Relaxed structures: P63/mcm Hf5Ge3(0001) on P63/m Si3N4(0001)

1 cell of Hf5Ge3(0001) on 1 of Si3N4(0001), with [11-20] along [11-20]; the film is strained by −4.2% and −4.2% in the plane and +2.1% along its normal. The learned potential PET-MAD placed the film on the substrate, for up to three pairs of terminations. DFT then relaxed up to 6 Å on each side of the interface, with the rest of the substrate held and the rest of the film rigid, and the same atoms of each slab alone.

The interface (15 Ge, 25 Hf, 52 N and 39 Si atoms), relaxed in r2SCAN+rVV10:
131
Lattice="7.5971 0 0 -3.7985 6.5793 0 0 0 44.8" pbc="T T F"
N -0.004 4.39 6.549
N 5.223 0.261 6.742
N 1.411 1.934 6.748
N 4.756 4.396 6.745
Si 0.042 2.711 7.015
Si -1.481 5.187 7.017
Si 1.431 5.266 7.012
Si 5.189 1.179 8.147
Si 2.226 1.498 8.148
Si 3.978 3.906 8.149
N 3.799 2.194 8.205
N -1.04 2.274 8.245
N 2.345 4.546 8.246
N -1.315 6.343 8.247
N 5.251 0.237 9.667
N 1.377 1.915 9.668
Si -0.185 2.654 9.719
N -0.002 4.386 9.665
N 4.764 4.431 9.669
Si 1.59 5.095 9.721
Si -1.41 5.412 9.721
Si 5.178 1.157 11.13
Si 2.211 1.518 11.13
N -1.023 2.185 11.144
N 3.799 2.193 11.134
Si 4.006 3.905 11.13
N 2.416 4.599 11.144
N -1.394 6.373 11.145
N 5.205 0.201 12.586
N 1.37 1.972 12.586
Si -0.215 2.672 12.586
N 0 4.386 12.586
N 4.821 4.407 12.586
Si 1.592 5.057 12.586
Si -1.377 5.43 12.586
Si 5.176 1.149 14.038
Si 2.206 1.522 14.038
N -1.022 2.172 14.038
N 3.799 2.193 14.038
Si 4.014 3.907 14.038
N 2.428 4.608 14.038
N -1.406 6.378 14.038
N 5.205 0.201 15.489
N 1.37 1.972 15.489
Si -0.215 2.672 15.489
N 0 4.386 15.489
N 4.821 4.407 15.489
Si 1.592 5.057 15.489
Si -1.377 5.43 15.489
Si 5.176 1.149 16.94
Si 2.206 1.522 16.94
N -1.022 2.172 16.94
N 3.799 2.193 16.94
Si 4.014 3.907 16.94
N 2.428 4.608 16.94
N -1.406 6.378 16.94
N 5.205 0.201 18.392
N 1.37 1.972 18.392
Si -0.215 2.672 18.392
N 0 4.386 18.392
N 4.821 4.407 18.392
Si 1.592 5.057 18.392
Si -1.377 5.43 18.392
Si 2.205 1.498 19.844
N -1.008 2.178 19.844
Si 4.003 3.899 19.828
N 2.426 4.611 19.832
Si 5.194 1.151 19.854
N 3.799 2.181 19.884
N -1.409 6.358 19.857
N 5.237 0.218 21.314
N 1.384 1.937 21.294
Si -0.184 2.689 21.291
N 0.008 4.402 21.302
N 4.819 4.37 21.268
Si 1.594 5.057 21.288
Si -1.388 5.411 21.327
N -1.031 2.306 22.73
Si 4.032 3.884 22.71
N 2.392 4.43 22.677
Si 5.306 1.132 22.804
Si 2.165 1.445 22.772
N -1.463 6.32 22.795
N 3.813 2.115 23.021
N 5.729 0.089 24.066
N 1.34 1.976 24.175
N 4.688 4.37 24.213
Si 1.655 4.987 24.206
Si -0.232 2.771 24.251
N -0.034 4.503 24.382
Si -1.544 5.478 24.411
Hf 3.267 2.875 25.233
Hf -0.136 0.345 25.279
Ge 4.83 0.899 26.695
Hf -1.314 3.201 27.016
Ge 1.123 2.241 27.086
Hf 1.388 4.831 27.072
Ge 4.154 4.856 27.156
Hf -1.34 6.418 27.197
Hf 7.07 0.51 28.309
Hf 3.429 2.603 28.346
Ge 1.832 0.869 29.803
Ge 5.659 2.275 29.832
Hf 0.501 3.224 29.836
Ge 2.549 4.848 29.766
Hf -2.347 4.858 29.896
Hf 0.483 6.473 29.864
Hf 7.131 0.462 31.216
Hf 3.333 2.656 31.218
Ge 4.829 0.854 32.62
Ge 1.025 2.259 32.621
Hf -1.412 3.216 32.623
Hf 1.42 4.845 32.622
Ge 4.141 4.853 32.624
Hf -1.408 6.486 32.624
Hf 7.13 0.464 34.044
Hf 3.332 2.654 34.044
Hf 0.469 3.226 35.417
Hf -2.345 4.851 35.422
Hf 0.467 6.468 35.43
Ge 1.824 0.882 35.468
Ge 5.622 2.24 35.464
Ge 2.545 4.849 35.466
Hf 7.129 0.465 36.978
Hf 3.333 2.655 36.977
Hf -1.373 3.28 38.105
Hf 1.365 4.856 38.122
Hf -1.379 6.439 38.125
Ge 4.838 0.881 38.277
Ge 1.038 2.252 38.268
Ge 4.126 4.851 38.27

The strained slab of P63/mcm Hf5Ge3(0001) alone (15 Ge and 25 Hf atoms), relaxed in r2SCAN+rVV10:
40
Lattice="7.5971 0 0 -3.7985 6.5793 0 0 0 25.92" pbc="T T F"
Hf 7.338 0.355 6.546
Hf 3.514 2.537 6.546
Ge 5.046 0.784 7.791
Ge 1.244 2.109 7.827
Ge 4.287 4.732 7.8
Hf -1.182 3.161 8.264
Hf 1.55 4.735 8.265
Hf -1.186 6.316 8.257
Hf 7.322 0.345 9.402
Hf 3.533 2.541 9.403
Ge 2.027 0.751 10.854
Ge 5.826 2.133 10.862
Hf 0.669 3.103 10.948
Ge 2.729 4.73 10.859
Hf 0.665 6.353 10.948
Hf -2.149 4.732 10.95
Hf 7.325 0.343 12.285
Hf 3.527 2.537 12.287
Ge 5.023 0.735 13.688
Ge 1.219 2.14 13.689
Hf -1.218 3.097 13.692
Hf 1.613 4.726 13.691
Ge 4.334 4.733 13.692
Hf -1.214 6.366 13.693
Hf 7.324 0.345 15.113
Hf 3.526 2.535 15.113
Ge 2.018 0.763 16.537
Ge 5.816 2.121 16.532
Hf 0.663 3.107 16.485
Hf -2.151 4.732 16.49
Ge 2.739 4.73 16.535
Hf 0.66 6.348 16.499
Hf 7.323 0.346 18.046
Hf 3.527 2.536 18.046
Hf -1.18 3.161 19.173
Hf 1.559 4.737 19.191
Hf -1.185 6.319 19.194
Ge 5.032 0.762 19.346
Ge 1.232 2.132 19.336
Ge 4.32 4.732 19.339

The interface (15 Ge, 25 Hf, 52 N and 39 Si atoms), relaxed in r2SCAN+rVV10:
131
Lattice="7.5971 0 0 -3.7985 6.5793 0 0 0 46.08" pbc="T T F"
N -0.004 4.39 6.752
N 5.223 0.261 6.945
N 4.756 4.396 6.948
N 1.411 1.934 6.951
Si 0.042 2.711 7.218
Si -1.481 5.187 7.22
Si 1.431 5.266 7.215
Si 5.189 1.179 8.349
Si 2.226 1.498 8.351
N 3.799 2.194 8.407
N -1.04 2.274 8.447
Si 3.978 3.906 8.352
N 2.345 4.546 8.449
N -1.315 6.343 8.45
N 5.251 0.237 9.87
N 1.377 1.915 9.87
Si -0.185 2.654 9.922
N -0.002 4.386 9.868
N 4.764 4.431 9.871
Si 1.59 5.095 9.924
Si -1.41 5.412 9.924
Si 5.178 1.157 11.333
Si 2.211 1.518 11.333
N -1.023 2.185 11.347
N 3.799 2.193 11.337
Si 4.006 3.905 11.333
N 2.416 4.599 11.347
N -1.394 6.373 11.348
N 5.205 0.201 12.789
N 1.37 1.972 12.789
Si -0.215 2.672 12.789
N 0 4.386 12.789
N 4.821 4.407 12.789
Si 1.592 5.057 12.789
Si -1.377 5.43 12.789
Si 5.176 1.149 14.24
Si 2.206 1.522 14.24
N -1.022 2.172 14.24
N 3.799 2.193 14.24
Si 4.014 3.907 14.24
N 2.428 4.608 14.24
N -1.406 6.378 14.24
N 5.205 0.201 15.692
N 1.37 1.972 15.692
Si -0.215 2.672 15.692
N 0 4.386 15.692
N 4.821 4.407 15.692
Si 1.592 5.057 15.692
Si -1.377 5.43 15.692
Si 5.176 1.149 17.143
Si 2.206 1.522 17.143
N -1.022 2.172 17.143
N 3.799 2.193 17.143
Si 4.014 3.907 17.143
N 2.428 4.608 17.143
N -1.406 6.378 17.143
N 5.205 0.201 18.595
N 1.37 1.972 18.595
Si -0.215 2.672 18.595
N 0 4.386 18.595
N 4.821 4.407 18.595
Si 1.592 5.057 18.595
Si -1.377 5.43 18.595
Si 5.178 1.159 20.042
Si 2.21 1.516 20.045
N -1.015 2.17 20.048
Si 4.005 3.908 20.044
N 2.425 4.617 20.049
N -1.413 6.373 20.048
N 3.797 2.195 20.05
N 5.188 0.218 21.491
N 1.392 1.978 21.495
Si -0.195 2.671 21.497
N -0.001 4.387 21.471
N 4.814 4.386 21.494
Si 1.582 5.076 21.499
Si -1.389 5.414 21.499
Si 5.242 1.133 22.959
Si 2.159 1.472 22.962
N -0.947 2.121 22.957
N 3.798 2.193 22.992
Si 3.993 3.973 22.96
N 2.434 4.699 22.959
N -1.49 6.338 22.96
N -0.001 4.386 24.271
N 5.074 0.298 24.446
N 1.516 2.037 24.448
Si -0.123 2.671 24.421
N 4.804 4.241 24.447
Si 1.545 5.139 24.424
Si -1.427 5.349 24.425
Hf 3.811 2.201 25.237
Hf 5.768 0.073 26.662
Hf 0.99 1.554 26.663
Ge -1.409 2.652 26.706
Ge 2.222 4.027 26.709
Hf 4.665 4.96 26.671
Ge -0.783 6.486 26.715
Hf 3.809 2.196 28.014
Hf 0.01 4.384 28.033
Ge 4.614 0.015 29.447
Hf -0.926 1.634 29.495
Ge 1.52 2.587 29.453
Ge 5.294 3.983 29.451
Hf 2.863 4.955 29.496
Hf -1.904 6.575 29.491
Hf 3.813 2.196 30.864
Hf 0.01 4.389 30.867
Ge 2.999 0.007 32.28
Hf 5.722 0 32.284
Hf 0.952 1.638 32.282
Ge -1.485 2.589 32.281
Ge 2.319 3.99 32.284
Hf -2.84 4.948 32.284
Hf 3.811 2.196 33.688
Hf 0.011 4.391 33.686
Hf 1.876 0.017 35.062
Hf 6.65 1.634 35.075
Ge 1.497 2.63 35.142
Hf 2.885 4.954 35.064
Ge 0.793 6.559 35.137
Ge -2.257 3.983 35.151
Hf 3.805 2.191 36.54
Hf 0.015 4.394 36.685
Hf 5.8 0.043 37.709
Hf 0.968 1.548 37.72
Hf 4.691 4.967 37.74
Ge -1.417 2.69 38.289
Ge 2.195 3.98 38.3
Ge -0.718 6.471 38.299
Hf 3.812 2.189 39.358

The strained slab of P63/mcm Hf5Ge3(0001) alone (15 Ge and 25 Hf atoms), relaxed in r2SCAN+rVV10:
40
Lattice="7.5971 0 0 -3.7985 6.5793 0 0 0 28" pbc="T T F"
Hf 3.849 2.188 6.93
Ge -0.727 6.524 8.034
Ge -1.448 2.64 8.114
Ge 2.268 3.953 8.053
Hf -2.865 4.965 8.548
Hf 5.816 0.006 8.584
Hf 0.959 1.561 8.567
Hf 0.041 4.403 9.558
Hf 3.801 2.174 9.739
Ge 1.494 2.611 11.148
Ge -2.26 3.991 11.123
Hf 1.899 0.01 11.241
Hf -0.941 1.64 11.236
Hf 2.883 4.936 11.237
Ge 0.819 6.556 11.153
Hf 3.818 2.198 12.573
Hf 0.01 4.388 12.571
Ge 3.002 0.007 14.004
Hf 5.726 0 14.008
Hf 0.955 1.638 14.006
Ge -1.482 2.589 14.005
Ge 2.322 3.99 14.008
Hf -2.837 4.947 14.008
Hf 3.814 2.196 15.412
Hf 0.015 4.391 15.41
Hf 1.88 0.016 16.785
Hf -0.943 1.634 16.799
Hf 2.888 4.954 16.788
Ge 1.5 2.629 16.866
Ge -2.253 3.983 16.875
Ge 0.796 6.559 16.861
Hf 3.808 2.191 18.264
Hf 0.019 4.394 18.409
Hf 5.803 0.043 19.433
Hf 0.971 1.548 19.444
Hf 4.694 4.967 19.463
Ge -1.414 2.69 20.013
Ge 2.198 3.98 20.023
Ge -0.714 6.471 20.023
Hf 3.816 2.189 21.082

The interface (15 Ge, 25 Hf, 52 N and 39 Si atoms), relaxed in r2SCAN+rVV10:
131
Lattice="7.5971 0 0 -3.7985 6.5793 0 0 0 46.08" pbc="T T F"
N -0.004 4.39 6.803
N 5.223 0.261 6.997
N 1.411 1.934 7.003
N 4.756 4.396 7
Si 0.042 2.711 7.27
Si -1.481 5.187 7.272
Si 1.431 5.266 7.267
Si 5.189 1.179 8.401
Si 2.226 1.498 8.403
Si 3.978 3.906 8.404
N 3.799 2.194 8.459
N -1.04 2.274 8.499
N 2.345 4.546 8.501
N -1.315 6.343 8.502
N 5.251 0.237 9.922
N 1.377 1.915 9.922
N -0.002 4.386 9.92
N 4.764 4.431 9.923
Si -0.185 2.654 9.974
Si 1.59 5.095 9.976
Si -1.41 5.412 9.976
Si 5.178 1.157 11.385
Si 2.211 1.518 11.385
N -1.023 2.185 11.399
N 3.799 2.193 11.389
Si 4.006 3.905 11.385
N 2.416 4.599 11.399
N -1.394 6.373 11.4
N 5.205 0.201 12.841
N 1.37 1.972 12.841
Si -0.215 2.672 12.841
N 0 4.386 12.841
N 4.821 4.407 12.841
Si 1.592 5.057 12.841
Si -1.377 5.43 12.841
Si 5.176 1.149 14.292
Si 2.206 1.522 14.292
N -1.022 2.172 14.292
N 3.799 2.193 14.292
Si 4.014 3.907 14.292
N 2.428 4.608 14.292
N -1.406 6.378 14.292
N 5.205 0.201 15.744
N 1.37 1.972 15.744
Si -0.215 2.672 15.744
N 0 4.386 15.744
N 4.821 4.407 15.744
Si 1.592 5.057 15.744
Si -1.377 5.43 15.744
Si 5.176 1.149 17.195
Si 2.206 1.522 17.195
N -1.022 2.172 17.195
N 3.799 2.193 17.195
Si 4.014 3.907 17.195
N 2.428 4.608 17.195
N -1.406 6.378 17.195
N 5.205 0.201 18.646
N 1.37 1.972 18.646
Si -0.215 2.672 18.646
N 0 4.386 18.646
N 4.821 4.407 18.646
Si 1.592 5.057 18.646
Si -1.377 5.43 18.646
Si 5.175 1.15 20.1
Si 2.207 1.524 20.1
N -1.018 2.168 20.097
N 3.799 2.194 20.104
Si 4.015 3.907 20.101
N 2.43 4.613 20.096
N -1.411 6.378 20.096
Si -0.208 2.666 21.543
Si 1.595 5.066 21.543
Si -1.386 5.427 21.542
N 5.191 0.206 21.551
N 1.382 1.982 21.552
N 0.001 4.387 21.554
N 4.824 4.392 21.552
Si 5.158 1.137 23.028
Si 2.205 1.542 23.027
N -1.027 2.138 22.989
Si 4.032 3.897 23.027
N 2.46 4.619 22.99
N -1.432 6.399 22.989
N 3.799 2.192 23.055
N 5.125 0.17 24.442
N 1.383 2.054 24.44
Si -0.209 2.683 24.402
N 0.001 4.386 24.365
N 4.888 4.353 24.44
Si 1.579 5.056 24.403
Si -1.369 5.418 24.401
Hf 4.755 0.604 26.433
Hf 1.945 2.159 26.43
Hf 4.697 3.813 26.427
Ge -0.808 2.198 26.694
Ge 2.302 4.779 26.694
Ge -1.491 6.179 26.691
Hf 0.003 -0.001 27.929
Hf 0 4.387 27.943
Ge 0.818 2.189 29.412
Ge -2.306 4.787 29.423
Ge 1.498 6.193 29.412
Hf 2.869 0.572 29.456
Hf 5.672 2.201 29.469
Hf 2.863 3.814 29.472
Hf 0 0.006 30.809
Hf 0.007 4.387 30.805
Hf 4.75 0.565 32.239
Ge -0.807 2.203 32.235
Hf 1.916 2.196 32.239
Hf 4.743 3.834 32.237
Ge 2.306 4.786 32.236
Ge -1.487 6.187 32.239
Hf 0.004 0.008 33.641
Hf 0.005 4.392 33.643
Ge 0.803 2.198 35.042
Ge -2.295 4.797 35.039
Ge 1.506 6.179 35.04
Hf 2.857 0.559 35.076
Hf 5.689 2.199 35.08
Hf 2.857 3.834 35.07
Hf 0.003 0.007 36.518
Hf 0.004 4.391 36.518
Hf 4.729 0.595 37.684
Hf 1.952 2.199 37.68
Hf 4.729 3.802 37.682
Ge -0.766 2.201 38.073
Ge 2.29 4.819 38.059
Ge -1.512 6.157 38.066
Hf -0.002 0.003 39.353
Hf 0.007 4.4 39.353

The strained slab of P63/mcm Hf5Ge3(0001) alone (15 Ge and 25 Hf atoms), relaxed in r2SCAN+rVV10:
40
Lattice="7.5971 0 0 -3.7985 6.5793 0 0 0 25.92" pbc="T T F"
Ge -0.803 2.201 6.468
Ge 2.31 4.79 6.471
Ge -1.488 6.192 6.488
Hf 4.733 0.595 6.784
Hf 1.95 2.202 6.785
Hf 4.734 3.812 6.773
Hf 0 0.01 7.824
Hf 0.01 4.389 7.824
Ge 0.806 2.198 9.386
Ge -2.294 4.797 9.378
Ge 1.503 6.183 9.385
Hf 2.856 0.559 9.464
Hf 5.697 2.2 9.456
Hf 2.857 3.84 9.456
Hf 0.005 0.005 10.799
Hf 0.003 4.393 10.797
Hf 4.749 0.564 12.231
Ge -0.808 2.202 12.226
Hf 1.915 2.195 12.23
Hf 4.742 3.833 12.228
Ge 2.305 4.784 12.227
Ge -1.488 6.186 12.23
Hf 0.003 0.007 13.632
Hf 0.004 4.391 13.634
Ge 0.802 2.196 15.033
Ge -2.296 4.795 15.031
Ge 1.505 6.178 15.031
Hf 2.856 0.557 15.068
Hf 5.688 2.197 15.071
Hf 2.856 3.832 15.061
Hf 0.002 0.006 16.509
Hf 0.003 4.39 16.51
Hf 4.727 0.594 17.675
Hf 1.951 2.198 17.671
Hf 4.728 3.801 17.674
Ge -0.767 2.2 18.064
Ge 2.289 4.817 18.05
Ge -1.513 6.156 18.057
Hf 7.594 0.002 19.344
Hf 0.006 4.399 19.344
